Relaxed surfaces of GeLi2Tl2Te4 (Ibam)

Miller indices refer to the conventional cell with roughly a = 6.3 Å, b = 12.2 Å, c = 14.5 Å. A slab's termination, or an adsorbate's site, needn't be the most stable one. Unless it was free, the lattice is the bulk crystal's, which may come from another functional.

A (010) slab (4 Ge, 8 Li, 16 Te and 8 Tl atoms), relaxed in r2SCAN:
36
Lattice="6.4195 0 0 0 14.6706 0 0 0 26.0735" pbc="T T F"
Te 1.806 2.045 8.407
Te 4.614 5.29 8.407
Te 4.614 9.38 8.407
Te 1.806 12.626 8.407
Tl 4.461 0 8.493
Tl 1.959 7.335 8.493
Li 0 3.668 9.741
Li 0 11.003 9.741
Ge 3.21 3.668 9.825
Ge 3.21 11.003 9.825
Tl 1.529 0 11.021
Tl 4.89 7.335 11.021
Te 4.659 2.105 11.363
Te 1.761 5.231 11.363
Te 1.761 9.44 11.363
Te 4.659 12.566 11.363
Li 0 3.668 12.884
Li 0 11.003 12.884
Li 3.21 3.668 13.189
Li 3.21 11.003 13.189
Te 1.449 2.105 14.71
Te 4.97 5.231 14.71
Te 4.97 9.44 14.71
Te 1.449 12.566 14.71
Tl 4.739 0 15.052
Tl 1.681 7.335 15.052
Ge 0 3.668 16.249
Ge 0 11.003 16.249
Li 3.21 3.668 16.332
Li 3.21 11.003 16.332
Tl 1.251 0 17.581
Tl 5.169 7.335 17.581
Te 5.015 2.045 17.666
Te 1.404 5.29 17.666
Te 1.404 9.38 17.666
Te 5.015 12.626 17.666

A (001) slab (4 Ge, 8 Li, 16 Te and 8 Tl atoms), relaxed in r2SCAN:
36
Lattice="6.4195 0 0 0 12.257 0 0 0 29.0706" pbc="T T F"
Tl 4.508 1.334 7.886
Tl 5.121 7.462 7.886
Te 1.34 1.543 9.235
Te 1.87 7.671 9.235
Te 4.582 4.571 9.288
Te 5.047 10.7 9.288
Ge 3.142 6.081 10.837
Ge 0.068 12.209 10.837
Li 0 3.37 10.913
Li 3.21 9.498 10.913
Li 3.127 2.773 10.979
Li 0.083 8.901 10.979
Te 5.043 1.409 12.448
Te 4.586 7.537 12.448
Te 1.788 4.674 12.55
Te 1.422 10.802 12.55
Tl 4.672 4.749 14.498
Tl 4.957 10.878 14.498
Tl 1.462 1.379 14.573
Tl 1.748 7.508 14.573
Te 4.998 1.455 16.52
Te 4.631 7.584 16.52
Te 1.833 4.72 16.623
Te 1.377 10.849 16.623
Li 6.337 3.356 18.091
Li 3.293 9.484 18.091
Ge 6.351 0.048 18.233
Li 3.21 2.759 18.158
Ge 3.278 6.176 18.233
Li 0 8.887 18.158
Te 1.372 1.557 19.783
Te 4.549 4.586 19.835
Te 1.838 7.686 19.783
Te 5.08 10.714 19.835
Tl 1.299 4.795 21.184
Tl 1.911 10.923 21.184

A (011) slab (4 Ge, 8 Li, 16 Te and 8 Tl atoms), relaxed in r2SCAN:
36
Lattice="6.4195 0 0 3.2098 9.5585 0 0 0 32.8615" pbc="T T F"
Te 4.698 4.316 7.16
Tl 4.918 1.355 8.29
Ge 3.248 4.606 9.224
Li 6.49 4.735 9.155
Te 8.31 6.799 9.293
Te 1.8 2.397 9.475
Tl 4.627 8.242 10.698
Te 4.691 4.777 11.435
Li 6.482 2.672 11.628
Te 5.026 0.303 11.926
Li 3.208 2.407 11.934
Tl 8.087 6.469 12.621
Te 1.429 2.763 14.039
Ge 6.435 0.576 14.105
Te 4.581 7.925 14.155
Tl 4.961 4.273 15.343
Li 6.421 8.378 16.188
Te 5.058 0.882 16.274
Te 7.781 5.917 16.587
Li 3.209 7.98 16.673
Tl 1.459 2.527 17.518
Te 5.048 8.433 18.707
Te 4.991 4.037 18.823
Ge 6.404 6.223 18.757
Tl 4.752 0.331 20.241
Li 3.212 4.393 20.927
Te 7.813 6.497 20.935
Li 6.357 4.128 21.234
Te 1.729 2.023 21.426
Tl 5.002 8.116 22.164
Te 4.62 4.403 23.386
Te 4.529 0 23.569
Ge 3.172 2.194 23.638
Li 6.349 2.064 23.706
Tl 7.921 5.445 24.572
Te 1.722 2.483 25.701

A (110) slab (4 Ge, 8 Li, 16 Te and 8 Tl atoms), relaxed in r2SCAN:
36
Lattice="10.0831 0 0 -0.5896 10.0658 0 0 0 23.9673" pbc="T T F"
Te 3.901 1.069 7.118
Te 0.839 3.957 7.118
Tl 7.173 7.606 7.332
Li 8.38 3.181 7.695
Li 2.686 8.552 7.695
Te 7.944 0.655 8.643
Tl 3.961 4.2 8.593
Te 0.19 7.969 8.643
Ge 5.39 0.417 9.101
Ge 0.101 5.405 9.101
Tl 1.454 1.542 9.503
Te 7.635 5.081 9.594
Te 4.626 7.919 9.594
Li 7.388 2.542 10.709
Li 2.106 7.524 10.709
Te 4.645 1.93 11.071
Te 1.655 4.75 11.071
Tl 7.842 8.315 11.136
Tl 5.014 5.317 12.831
Te 8.801 1.636 12.897
Te 1.118 8.881 12.897
Li 6.058 1.023 13.258
Li 0.667 6.107 13.258
Te 8.23 5.712 14.373
Te 5.221 8.55 14.373
Tl 1.909 2.024 14.464
Ge 8.056 3.149 14.866
Ge 2.672 8.226 14.866
Te 5.502 2.91 15.325
Te 2.584 5.663 15.325
Tl 8.895 9.431 15.374
Li 5.066 0.384 16.272
Li 0.087 5.08 16.272
Tl 5.683 6.026 16.635
Te 9.545 2.496 16.849
Te 1.934 9.674 16.849
